Relaxed surfaces of Ti3PtC2 (P63/mmc)

Miller indices refer to the conventional cell with roughly a = 3.1 Å, c = 17.6 Å. A slab's termination, or an adsorbate's site, needn't be the most stable one. Unless it was free, the lattice is the bulk crystal's, which may come from another functional.

A (0001) slab with Pt beyond the crystal's formula (4 C, 3 Pt and 6 Ti atoms), relaxed in r2SCAN:
13
Lattice="3.0415 0 0 -1.5207 2.634 0 0 0 32.8718" pbc="T T F"
Pt 0 0 7.493
Ti 1.521 0.878 9.484
C 0 1.756 10.594
Ti 0 0 11.896
C 1.521 0.878 13.184
Ti 0 1.756 14.307
Pt 0 0 16.436
Ti 0 1.756 18.565
C 1.521 0.878 19.687
Ti 0 0 20.976
C 0 1.756 22.277
Ti 1.521 0.878 23.387
Pt 0 0 25.379

A (0001) slab (8 C, 4 Pt and 12 Ti atoms), relaxed in r2SCAN:
24
Lattice="3.0415 0 0 0 5.268 0 0 0 32.8718" pbc="T T F"
Pt 0 5.154 7.601
Ti 1.521 0.856 9.486
Ti 0 3.567 9.495
C 0 1.764 10.564
C 1.521 4.401 10.604
Ti 0 0.016 11.903
Ti 1.521 2.635 11.885
C 1.521 0.89 13.183
C 0 3.519 13.179
Ti 0 1.765 14.299
Ti 1.521 4.398 14.304
Pt 0 0.01 16.437
Pt 1.521 2.644 16.435
Ti 0 1.764 18.568
Ti 1.521 4.399 18.573
C 1.521 0.885 19.692
C 0 3.524 19.689
Ti 0 0.001 20.987
Ti 1.521 2.65 20.968
C 0 1.767 22.268
C 1.521 4.398 22.308
Ti 1.521 0.933 23.377
Ti 0 3.49 23.386
Pt 1.521 2.52 25.27
